Relaxed structures: Pm-3m SrTiO3(100) on I-42m Cu2ZnSiTe4(001)

5 cells of SrTiO3(100) on 2 of Cu2ZnSiTe4(001), with [02-1] along [110]; the film is strained by −3.5% and −3.5% in the plane and +2.5% along its normal. The learned potential PET-MAD placed the film on the substrate, for up to three pairs of terminations. DFT then relaxed up to 6 Å on each side of the interface, with the rest of the substrate held and the rest of the film rigid, and the same atoms of each slab alone.

The interface (16 Cu, 75 O, 8 Si, 25 Sr, 32 Te, 25 Ti and 8 Zn atoms), relaxed in r2SCAN+rVV10:
189
Lattice="5.952 5.952 0 -5.952 5.952 0 0 0 56" pbc="T T F"
Cu -2.992 5.987 6.982
Cu 2.96 5.987 6.982
Te -1.198 1.608 7.118
Te 1.218 4.357 7.119
Te -1.198 7.56 7.118
Te 1.218 10.309 7.119
Zn -2.978 8.921 8.62
Zn 2.974 8.921 8.62
Si -0.004 5.951 8.692
Si 5.948 5.951 8.692
Te -1.465 4.514 10.217
Te 4.487 4.514 10.217
Te -4.492 7.389 10.22
Te 1.46 7.389 10.22
Cu 0 2.976 11.647
Cu -2.976 5.952 11.647
Cu 2.976 5.952 11.647
Cu 0 8.928 11.647
Te -1.536 1.536 13.072
Te -4.416 4.416 13.072
Te 1.536 4.416 13.072
Te -1.536 7.488 13.072
Zn 0 0 14.608
Si -2.976 2.976 14.608
Si 2.976 2.976 14.608
Zn 0 5.952 14.608
Te 1.536 1.536 16.145
Te -1.536 4.416 16.145
Te 4.416 4.416 16.145
Te 1.536 7.488 16.145
Cu 0 2.976 17.57
Cu -2.976 5.952 17.57
Cu 2.976 5.952 17.57
Cu 0 8.928 17.57
Te -1.44 1.44 18.995
Te -4.512 4.512 18.995
Te 1.44 4.512 18.995
Te -1.44 7.392 18.995
Si 0 0 20.531
Zn -2.976 2.976 20.531
Zn 2.976 2.976 20.531
Si 0 5.952 20.531
Te 1.44 1.44 22.067
Te -1.44 4.512 22.067
Te 4.512 4.512 22.067
Te 1.44 7.392 22.067
Cu 0 2.976 23.493
Cu -2.976 5.952 23.493
Cu 2.976 5.952 23.493
Cu 0 8.928 23.493
Te -1.503 1.509 24.941
Te 1.537 4.415 24.877
Te -1.536 7.487 24.877
Te 1.505 10.394 24.941
Si -2.975 2.976 26.427
Zn 0.001 5.952 26.394
Si -2.976 8.927 26.414
Zn -5.952 5.951 26.594
Te -1.618 4.518 27.925
Te 1.621 7.384 27.925
Te 4.312 4.364 28.064
Te -4.311 7.537 28.063
Cu 0.448 3.612 29.1
Cu -0.444 8.291 29.101
O 0.642 4.171 30.93
O -0.633 7.73 30.931
O -2.971 2.974 31.142
Sr -0.62 1.76 31.219
Sr -1.777 5.362 31.181
O 4.222 5.426 31.15
O -4.21 6.475 31.15
Sr 1.788 6.539 31.181
Sr -2.972 8.926 31.165
Sr 0.631 10.142 31.219
O 1.191 2.392 33.046
Ti -2.971 2.974 33.014
Ti 4.176 5.359 33.029
O 0.005 5.95 32.97
Ti -4.165 6.542 33.029
O -1.181 9.508 33.047
O -1.171 3.577 33.052
Ti 0.604 4.166 33.127
O 2.38 4.757 33.055
O -2.369 7.143 33.056
Ti -0.593 7.735 33.127
O 1.181 8.324 33.052
O -3.564 4.758 33.158
O -5.947 5.95 33.185
O 3.575 7.143 33.158
Sr -0.605 1.755 35.108
O -2.971 2.974 35.119
O 0.597 4.187 35.051
Sr -1.827 5.336 35.11
O 4.152 5.321 35.118
O -4.141 6.58 35.118
Sr 1.837 6.566 35.11
O -0.586 7.714 35.051
Sr -2.97 8.926 35.109
Sr 0.615 10.145 35.108
O 1.196 2.379 37.084
Ti -2.971 2.974 37.084
O -1.185 3.57 37.084
Ti 0.6 4.165 37.084
O -3.566 4.76 37.084
O 2.386 4.76 37.084
Ti 4.172 5.355 37.084
O -5.947 5.95 37.084
O 0.005 5.95 37.084
Ti -4.161 6.546 37.084
O -2.376 7.141 37.084
O 3.576 7.141 37.084
Ti -0.59 7.736 37.084
O 1.196 8.331 37.084
O -1.185 9.522 37.084
Sr -0.59 1.784 39.084
O -2.971 2.974 39.084
O 0.6 4.165 39.084
Sr -1.78 5.355 39.084
O 4.172 5.355 39.084
O -4.161 6.546 39.084
Sr 1.791 6.546 39.084
O -0.59 7.736 39.084
Sr -2.971 8.926 39.084
Sr 0.6 10.117 39.084
O 1.196 2.379 41.085
Ti -2.971 2.974 41.085
O -1.185 3.57 41.085
Ti 0.6 4.165 41.085
O -3.566 4.76 41.085
O 2.386 4.76 41.085
Ti 4.172 5.355 41.085
O -5.947 5.95 41.085
O 0.005 5.95 41.085
Ti -4.161 6.546 41.085
O -2.376 7.141 41.085
O 3.576 7.141 41.085
Ti -0.59 7.736 41.085
O 1.196 8.331 41.085
O -1.185 9.522 41.085
Sr -0.59 1.784 43.086
O -2.971 2.974 43.086
O 0.6 4.165 43.086
Sr -1.78 5.355 43.086
O 4.172 5.355 43.086
O -4.161 6.546 43.086
Sr 1.791 6.546 43.086
O -0.59 7.736 43.086
Sr -2.971 8.926 43.086
Sr 0.6 10.117 43.086
O 0.003 0.009 45.077
O 1.198 2.384 45.078
O -1.187 3.581 45.077
Ti 0.6 4.158 45.055
O -3.563 4.765 45.078
O 2.384 4.771 45.077
Ti 4.171 5.348 45.055
O 0.008 5.955 45.078
Ti -4.162 6.539 45.055
O 3.579 7.145 45.078
O -2.377 7.152 45.077
Ti -0.591 7.729 45.055
O 1.194 8.342 45.077
Ti 2.981 8.92 45.055
O -1.183 9.526 45.078
Sr -0.589 1.781 47.15
O -2.971 2.977 47.066
O 0.601 4.167 47.066
Sr -1.779 5.353 47.15
O 4.172 5.357 47.066
O -4.161 6.548 47.066
Sr 1.792 6.543 47.15
O -0.59 7.738 47.066
Sr -2.97 8.924 47.15
Sr 0.602 10.114 47.15
Ti -2.969 2.97 48.945
Ti 0.602 4.16 48.945
Ti 4.173 5.351 48.945
Ti -4.159 6.541 48.945
Ti -0.588 7.732 48.945
O 0.003 0.009 49.07
O 1.194 2.385 49.066
O -1.187 3.58 49.07
O -3.567 4.766 49.066
O 2.384 4.77 49.07
O 0.004 5.957 49.066
O 3.575 7.147 49.066
O -2.377 7.151 49.07
O 1.194 8.341 49.07
O -1.186 9.528 49.066

The strained slab of Pm-3m SrTiO3(100) alone (75 O, 25 Sr and 25 Ti atoms), relaxed in r2SCAN+rVV10:
125
Lattice="5.952 5.952 0 -5.952 5.952 0 0 0 32" pbc="T T F"
O -2.97 2.975 7.01
O 0.601 4.165 7.01
O 4.173 5.356 7.01
O -4.16 6.546 7.01
O -0.589 7.736 7.01
Sr -0.589 1.786 7.172
Sr -1.779 5.357 7.172
Sr 1.792 6.547 7.172
Sr -2.97 8.928 7.172
Sr 0.602 10.118 7.172
O 1.196 2.38 9.008
Ti -2.97 2.975 8.969
O -1.184 3.57 9.008
Ti 0.601 4.166 8.969
O -3.565 4.76 9.008
O 2.387 4.76 9.008
Ti 4.173 5.356 8.969
O -5.946 5.95 9.008
O 0.006 5.951 9.008
Ti -4.16 6.547 8.969
O -2.374 7.141 9.008
O 3.577 7.141 9.008
Ti -0.589 7.737 8.969
O 1.197 8.331 9.008
O -1.185 9.522 9.008
Sr -0.589 1.785 11.039
O -2.97 2.975 11.009
O 0.601 4.166 11.009
Sr -1.779 5.356 11.039
O 4.172 5.356 11.009
O -4.16 6.546 11.009
Sr 1.792 6.547 11.039
O -0.589 7.737 11.009
Sr -2.969 8.927 11.039
Sr 0.602 10.118 11.039
O 1.196 2.38 12.998
Ti -2.97 2.975 12.998
O -1.184 3.571 12.998
Ti 0.601 4.166 12.998
O -3.565 4.761 12.998
O 2.387 4.761 12.998
Ti 4.173 5.356 12.998
O -5.946 5.951 12.998
O 0.006 5.951 12.998
Ti -4.16 6.547 12.998
O -2.375 7.142 12.998
O 3.577 7.142 12.998
Ti -0.589 7.737 12.998
O 1.196 8.332 12.998
O -1.184 9.523 12.998
Sr -0.589 1.785 14.998
O -2.97 2.975 14.998
O 0.601 4.166 14.998
Sr -1.779 5.356 14.998
O 4.173 5.356 14.998
O -4.16 6.547 14.998
Sr 1.792 6.547 14.998
O -0.589 7.737 14.998
Sr -2.97 8.927 14.998
Sr 0.601 10.118 14.998
O 1.196 2.38 16.999
Ti -2.97 2.975 16.999
O -1.184 3.571 16.999
Ti 0.601 4.166 16.999
O -3.565 4.761 16.999
O 2.387 4.761 16.999
Ti 4.173 5.356 16.999
O -5.946 5.951 16.999
O 0.006 5.951 16.999
Ti -4.16 6.547 16.999
O -2.375 7.142 16.999
O 3.577 7.142 16.999
Ti -0.589 7.737 16.999
O 1.196 8.332 16.999
O -1.184 9.523 16.999
Sr -0.589 1.785 19
O -2.97 2.975 19
O 0.601 4.166 19
Sr -1.779 5.356 19
O 4.173 5.356 19
O -4.16 6.547 19
Sr 1.792 6.547 19
O -0.589 7.737 19
Sr -2.97 8.927 19
Sr 0.601 10.118 19
O 0.004 0.01 20.991
O 1.199 2.385 20.992
O -1.186 3.582 20.991
Ti 0.601 4.159 20.969
O -3.562 4.766 20.992
O 2.385 4.772 20.991
Ti 4.172 5.349 20.969
O 0.009 5.956 20.992
Ti -4.161 6.54 20.969
O 3.58 7.146 20.992
O -2.377 7.153 20.991
Ti -0.59 7.73 20.969
O 1.195 8.343 20.991
Ti 2.981 8.921 20.969
O -1.182 9.527 20.992
O -2.97 2.978 22.98
O 0.601 4.168 22.98
O 4.173 5.359 22.98
O -4.16 6.549 22.98
O -0.589 7.739 22.98
Sr -0.588 1.782 23.064
Sr -1.778 5.354 23.064
Sr 1.793 6.544 23.064
Sr -2.969 8.925 23.064
Sr 0.602 10.115 23.064
Ti -2.968 2.971 24.859
Ti 0.603 4.162 24.859
Ti 4.174 5.352 24.859
Ti -4.159 6.542 24.859
Ti -0.587 7.733 24.859
O 0.004 0.01 24.984
O 1.195 2.386 24.98
O -1.186 3.581 24.984
O -3.567 4.767 24.98
O 2.385 4.771 24.984
O 0.005 5.958 24.98
O 3.576 7.148 24.98
O -2.377 7.152 24.984
O 1.194 8.342 24.984
O -1.186 9.529 24.98

The interface (16 Cu, 75 O, 8 Si, 25 Sr, 32 Te, 25 Ti and 8 Zn atoms), relaxed in r2SCAN+rVV10:
189
Lattice="5.952 5.952 0 -5.952 5.952 0 0 0 56" pbc="T T F"
Cu -2.992 5.987 6.983
Cu 2.96 5.987 6.983
Te -1.198 1.608 7.119
Te 1.218 4.357 7.12
Te -1.198 7.56 7.119
Te 1.218 10.309 7.12
Zn -2.978 8.921 8.621
Zn 2.974 8.921 8.621
Si -0.004 5.951 8.693
Si 5.948 5.951 8.693
Te -1.465 4.514 10.218
Te 4.487 4.514 10.218
Te -4.492 7.389 10.221
Te 1.46 7.389 10.221
Cu 0 2.976 11.648
Cu -2.976 5.952 11.648
Cu 2.976 5.952 11.648
Cu 0 8.928 11.648
Te -1.536 1.536 13.073
Te -4.416 4.416 13.073
Te 1.536 4.416 13.073
Te -1.536 7.488 13.073
Zn 0 0 14.609
Si -2.976 2.976 14.609
Si 2.976 2.976 14.609
Zn 0 5.952 14.609
Te 1.536 1.536 16.146
Te -1.536 4.416 16.146
Te 4.416 4.416 16.146
Te 1.536 7.488 16.146
Cu 0 2.976 17.571
Cu -2.976 5.952 17.571
Cu 2.976 5.952 17.571
Cu 0 8.928 17.571
Te -1.44 1.44 18.996
Te -4.512 4.512 18.996
Te 1.44 4.512 18.996
Te -1.44 7.392 18.996
Si 0 0 20.532
Zn -2.976 2.976 20.532
Zn 2.976 2.976 20.532
Si 0 5.952 20.532
Te 1.44 1.44 22.068
Te -1.44 4.512 22.068
Te 4.512 4.512 22.068
Te 1.44 7.392 22.068
Cu 0 2.976 23.494
Cu -2.976 5.952 23.494
Cu 2.976 5.952 23.494
Cu 0 8.928 23.494
Te -1.51 1.52 24.899
Te 1.518 4.421 24.901
Te -1.514 7.473 24.927
Te 1.517 10.376 24.925
Si 3.021 3.033 26.422
Si 2.932 8.858 26.415
Zn 0.006 0.021 26.503
Zn -0.013 5.908 26.503
Te -1.721 4.416 28.005
Te 4.314 4.55 28.016
Te 1.653 7.325 27.995
Te -4.22 7.447 27.994
Cu -0.022 8.877 28.941
Cu -0.009 2.936 29.052
O -0.024 8.825 30.911
O -0.016 2.877 30.997
O 2.363 4.058 31.046
O 3.564 7.631 31.049
Ti 1.824 2.268 31.088
Ti -1.857 3.474 31.099
O -3.604 4.056 31.129
Ti 2.959 5.848 31.146
O -4.788 6.43 31.131
O 1.172 6.436 31.125
O -2.383 7.629 31.139
O -1.204 5.264 31.176
O 4.743 5.255 31.182
Ti -0.599 7.011 31.217
Ti 0.568 10.637 31.214
Sr -0.613 1.105 32.973
O 1.738 2.3 33.041
O -1.779 3.428 33.045
Sr 0.579 4.632 32.973
Sr -2.993 5.848 33.006
O 2.942 5.851 33.048
Sr 1.797 8.219 33.001
Sr -1.829 9.428 33.001
O -0.572 7.121 33.072
O 0.566 10.532 33.072
Ti 1.765 2.275 35.041
Ti -1.798 3.464 35.044
O -3.584 4.065 35.049
O 2.374 4.058 35.048
O -1.205 5.256 35.015
O 4.746 5.256 35.042
O -4.78 6.437 35.028
O -2.4 7.625 35.041
O -0.016 2.872 35.076
Ti 2.958 5.846 35.066
O 1.172 6.436 35.06
Ti -0.608 7.041 35.087
O 3.548 7.632 35.051
O -0.017 8.823 35.103
Ti 0.577 10.603 35.086
Sr -0.612 1.085 37.041
O 1.769 2.275 37.041
O -1.802 3.465 37.041
Sr 0.579 4.656 37.041
Sr -2.992 5.846 37.041
O 2.96 5.846 37.041
O -0.612 7.037 37.041
Sr 1.769 8.227 37.041
Sr -1.802 9.417 37.041
O 0.579 10.608 37.041
Ti 1.769 2.275 39.042
O -0.016 2.87 39.042
Ti -1.802 3.465 39.042
O -3.588 4.061 39.042
O 2.364 4.061 39.042
O -1.207 5.251 39.042
O 4.745 5.251 39.042
Ti 2.96 5.846 39.042
O -4.778 6.441 39.042
O 1.174 6.441 39.042
Ti -0.612 7.037 39.042
O -2.397 7.632 39.042
O 3.555 7.632 39.042
O -0.016 8.822 39.042
Ti 0.579 10.608 39.042
Sr -0.612 1.085 41.042
O 1.769 2.275 41.042
O -1.802 3.465 41.042
Sr 0.579 4.656 41.042
Sr -2.992 5.846 41.042
O 2.96 5.846 41.042
O -0.612 7.037 41.042
Sr 1.769 8.227 41.042
Sr -1.802 9.417 41.042
O 0.579 10.608 41.042
Ti 1.769 2.275 43.043
O -0.016 2.87 43.043
Ti -1.802 3.465 43.043
O -3.588 4.061 43.043
O 2.364 4.061 43.043
O -1.207 5.251 43.043
O 4.745 5.251 43.043
Ti 2.96 5.846 43.043
O -4.778 6.441 43.043
O 1.174 6.441 43.043
Ti -0.612 7.037 43.043
O -2.397 7.632 43.043
O 3.555 7.632 43.043
O -0.016 8.822 43.043
Ti 0.579 10.608 43.043
Sr -0.611 1.086 44.996
O 1.769 2.274 45.024
O -1.802 3.465 45.024
Sr 0.579 4.657 44.996
Sr -2.992 5.847 44.996
O 2.96 5.846 45.024
O -0.612 7.036 45.024
Sr 1.769 8.228 44.996
Sr -1.802 9.419 44.996
O 0.579 10.607 45.024
O -0.017 2.867 47.031
O -3.588 4.058 47.031
O 2.365 4.059 47.031
O -1.206 5.25 47.031
O 4.745 5.248 47.031
O -4.777 6.44 47.031
O 1.173 6.439 47.031
O -2.398 7.629 47.031
O 3.556 7.63 47.031
O -0.016 8.821 47.031
Ti 1.768 2.276 47.069
Ti -1.803 3.466 47.069
Ti 2.958 5.847 47.069
Ti -0.613 7.037 47.069
Ti 0.578 10.609 47.069
Sr -0.613 1.088 48.866
Sr 0.578 4.659 48.866
Sr -2.994 5.849 48.866
Sr 1.768 8.23 48.866
Sr -1.803 9.42 48.866
O 1.769 2.273 49.025
O -1.802 3.464 49.025
O 2.96 5.844 49.025
O -0.612 7.035 49.025
O 0.579 10.606 49.025

The strained slab of Pm-3m SrTiO3(100) alone (75 O, 25 Sr and 25 Ti atoms), relaxed in r2SCAN+rVV10:
125
Lattice="5.952 5.952 0 -5.952 5.952 0 0 0 32" pbc="T T F"
O -0.015 2.864 7.03
O -3.586 4.055 7.03
O 2.367 4.054 7.026
O -1.204 5.245 7.029
O 4.747 5.245 7.032
O -4.776 6.435 7.027
O 1.175 6.435 7.031
O -2.396 7.626 7.03
O 3.557 7.625 7.026
O -0.014 8.816 7.026
Ti 1.769 2.271 7.138
Ti -1.803 3.461 7.138
Ti 2.959 5.842 7.138
Ti -0.612 7.032 7.138
Ti 0.578 10.603 7.138
Sr -0.611 1.079 8.921
Sr 0.579 4.65 8.921
Sr -2.992 5.841 8.922
Sr 1.769 8.222 8.921
Sr -1.802 9.412 8.921
O 1.769 2.27 9.018
O -1.802 3.459 9.019
O 2.959 5.841 9.019
O -0.612 7.032 9.019
O 0.579 10.602 9.019
Ti 1.769 2.269 11.03
O -0.017 2.865 11.017
Ti -1.802 3.46 11.03
O -3.588 4.056 11.017
O 2.364 4.056 11.017
O -1.208 5.246 11.016
O 4.744 5.246 11.017
Ti 2.96 5.84 11.03
O -4.779 6.437 11.017
O 1.173 6.437 11.017
Ti -0.611 7.031 11.03
O -2.398 7.627 11.017
O 3.554 7.627 11.017
O -0.017 8.817 11.018
Ti 0.579 10.602 11.03
Sr -0.613 1.08 13.003
O 1.768 2.27 13.003
O -1.803 3.46 13.003
Sr 0.578 4.651 13.003
Sr -2.993 5.841 13.003
O 2.959 5.841 13.003
O -0.613 7.032 13.003
Sr 1.768 8.222 13.003
Sr -1.803 9.412 13.003
O 0.578 10.603 13.003
Ti 1.768 2.27 15.004
O -0.017 2.865 15.004
Ti -1.803 3.46 15.004
O -3.589 4.056 15.004
O 2.363 4.056 15.004
O -1.208 5.246 15.004
O 4.744 5.246 15.004
Ti 2.959 5.841 15.004
O -4.779 6.436 15.004
O 1.173 6.436 15.004
Ti -0.613 7.032 15.004
O -2.398 7.627 15.004
O 3.554 7.627 15.004
O -0.017 8.817 15.004
Ti 0.578 10.603 15.004
Sr -0.613 1.08 17.004
O 1.768 2.27 17.004
O -1.803 3.46 17.004
Sr 0.578 4.651 17.004
Sr -2.993 5.841 17.004
O 2.959 5.841 17.004
O -0.613 7.032 17.004
Sr 1.768 8.222 17.004
Sr -1.803 9.412 17.004
O 0.578 10.603 17.004
Ti 1.768 2.27 19.005
O -0.017 2.865 19.005
Ti -1.803 3.46 19.005
O -3.589 4.056 19.005
O 2.363 4.056 19.005
O -1.208 5.246 19.005
O 4.744 5.246 19.005
Ti 2.959 5.841 19.005
O -4.779 6.436 19.005
O 1.173 6.436 19.005
Ti -0.613 7.032 19.005
O -2.398 7.627 19.005
O 3.554 7.627 19.005
O -0.017 8.817 19.005
Ti 0.578 10.603 19.005
Sr -0.612 1.081 20.958
O 1.768 2.269 20.986
O -1.803 3.46 20.986
Sr 0.578 4.652 20.958
Sr -2.993 5.843 20.958
O 2.959 5.841 20.986
O -0.613 7.031 20.986
Sr 1.768 8.223 20.958
Sr -1.803 9.414 20.958
O 0.578 10.602 20.986
Ti 1.767 2.271 23.031
O -0.018 2.862 22.993
Ti -1.804 3.461 23.031
O -3.589 4.053 22.993
O 2.364 4.054 22.992
O -1.207 5.245 22.992
O 4.743 5.243 22.993
Ti 2.958 5.842 23.031
O -4.778 6.435 22.992
O 1.172 6.434 22.993
Ti -0.614 7.033 23.031
O -2.399 7.624 22.993
O 3.555 7.625 22.992
O -0.017 8.816 22.992
Ti 0.577 10.604 23.031
Sr -0.614 1.083 24.828
Sr 0.577 4.654 24.828
Sr -2.994 5.844 24.828
Sr 1.767 8.225 24.828
Sr -1.804 9.415 24.828
O 1.768 2.268 24.986
O -1.803 3.459 24.986
O 2.959 5.839 24.986
O -0.613 7.03 24.986
O 0.578 10.601 24.986
